Relaxed structures: VSn

Biaxial strain was applied to VSn in the (10-10) plane. Positive strain is tensile. The atoms and the rest of the lattice relaxed, so that the only stress is the imposed one.

VSn (P6/mmm), relaxed in r2SCAN (VASP):
{"group": "P6/mmm", "cell": {"a": 5.439, "c": 4.623}, "sites": [["Sn", "1a", 0, 0, 0], ["Sn", "2d", "1/3", "2/3", 0.5], ["V", "3f", 0, 0.5, 0]]}

VSn (P6/mmm), relaxed in PBEsol (VASP):
{"group": "P6/mmm", "cell": {"a": 5.397, "c": 4.582}, "sites": [["Sn", "1a", 0, 0, 0], ["Sn", "2d", "1/3", "2/3", 0.5], ["V", "3f", 0, 0.5, 0]]}

VSn (P6/mmm), -2% biaxial strain in the (10-10) plane, relaxed in r2SCAN (VASP):
{"group": "Cmmm", "cell": {"a": 5.33, "b": 9.544, "c": 4.53}, "sites": [["Sn", "2a", 0, 0, 0], ["Sn", "4j", 0, 0.3356, 0.5], ["V", "2b", 0, 0.5, 0], ["V", "4e", 0.25, 0.25, 0]]}

VSn (P6/mmm), -2% biaxial strain in the (10-10) plane, relaxed in PBEsol (VASP):
{"group": "Cmmm", "cell": {"a": 5.289, "b": 9.477, "c": 4.49}, "sites": [["Sn", "2a", 0, 0, 0], ["Sn", "4j", 0, 0.3358, 0.5], ["V", "2b", 0, 0.5, 0], ["V", "4e", 0.25, 0.25, 0]]}

VSn (P6/mmm), -1% biaxial strain in the (10-10) plane, relaxed in r2SCAN (VASP):
{"group": "Cmmm", "cell": {"a": 5.385, "b": 9.481, "c": 4.577}, "sites": [["Sn", "2a", 0, 0, 0], ["Sn", "4j", 0, 0.3344, 0.5], ["V", "2b", 0, 0.5, 0], ["V", "4e", 0.25, 0.25, 0]]}

VSn (P6/mmm), -1% biaxial strain in the (10-10) plane, relaxed in PBEsol (VASP):
{"group": "Cmmm", "cell": {"a": 5.343, "b": 9.411, "c": 4.536}, "sites": [["Sn", "2a", 0, 0, 0], ["Sn", "4j", 0, 0.3345, 0.5], ["V", "2b", 0, 0.5, 0], ["V", "4e", 0.25, 0.25, 0]]}

VSn (P6/mmm), +1% biaxial strain in the (10-10) plane, relaxed in r2SCAN (VASP):
{"group": "Cmmm", "cell": {"a": 5.494, "b": 9.364, "c": 4.669}, "sites": [["Sn", "2a", 0, 0, 0], ["Sn", "4j", 0, 0.3323, 0.5], ["V", "2b", 0, 0.5, 0], ["V", "4e", 0.25, 0.25, 0]]}

VSn (P6/mmm), +1% biaxial strain in the (10-10) plane, relaxed in PBEsol (VASP):
{"group": "Cmmm", "cell": {"a": 5.451, "b": 9.287, "c": 4.628}, "sites": [["Sn", "2a", 0, 0, 0], ["Sn", "4j", 0, 0.3322, 0.5], ["V", "2b", 0, 0.5, 0], ["V", "4e", 0.25, 0.25, 0]]}

VSn (P6/mmm), +2% biaxial strain in the (10-10) plane, relaxed in r2SCAN (VASP):
{"group": "Cmmm", "cell": {"a": 5.548, "b": 9.309, "c": 4.715}, "sites": [["Sn", "2a", 0, 0, 0], ["Sn", "4j", 0, 0.3313, 0.5], ["V", "2b", 0, 0.5, 0], ["V", "4e", 0.25, 0.25, 0]]}

VSn (P6/mmm), +2% biaxial strain in the (10-10) plane, relaxed in PBEsol (VASP):
{"group": "Cmmm", "cell": {"a": 5.505, "b": 9.229, "c": 4.673}, "sites": [["Sn", "2a", 0, 0, 0], ["Sn", "4j", 0, 0.3312, 0.5], ["V", "2b", 0, 0.5, 0], ["V", "4e", 0.25, 0.25, 0]]}

VSn (P6/mmm), +2% biaxial strain in the (10-10) plane, other dimensions held, relaxed in r2SCAN (VASP):
{"group": "Cmmm", "cell": {"a": 5.548, "b": 9.421, "c": 4.715}, "sites": [["Sn", "2a", 0, 0, 0], ["Sn", "4j", 0, 0.3321, 0.5], ["V", "2b", 0, 0.5, 0], ["V", "4e", 0.25, 0.25, 0]]}

VSn (P6/mmm), +2% biaxial strain in the (10-10) plane, other dimensions held, relaxed in PBEsol (VASP):
{"group": "Cmmm", "cell": {"a": 5.505, "b": 9.348, "c": 4.673}, "sites": [["Sn", "2a", 0, 0, 0], ["Sn", "4j", 0, 0.3321, 0.5], ["V", "2b", 0, 0.5, 0], ["V", "4e", 0.25, 0.25, 0]]}
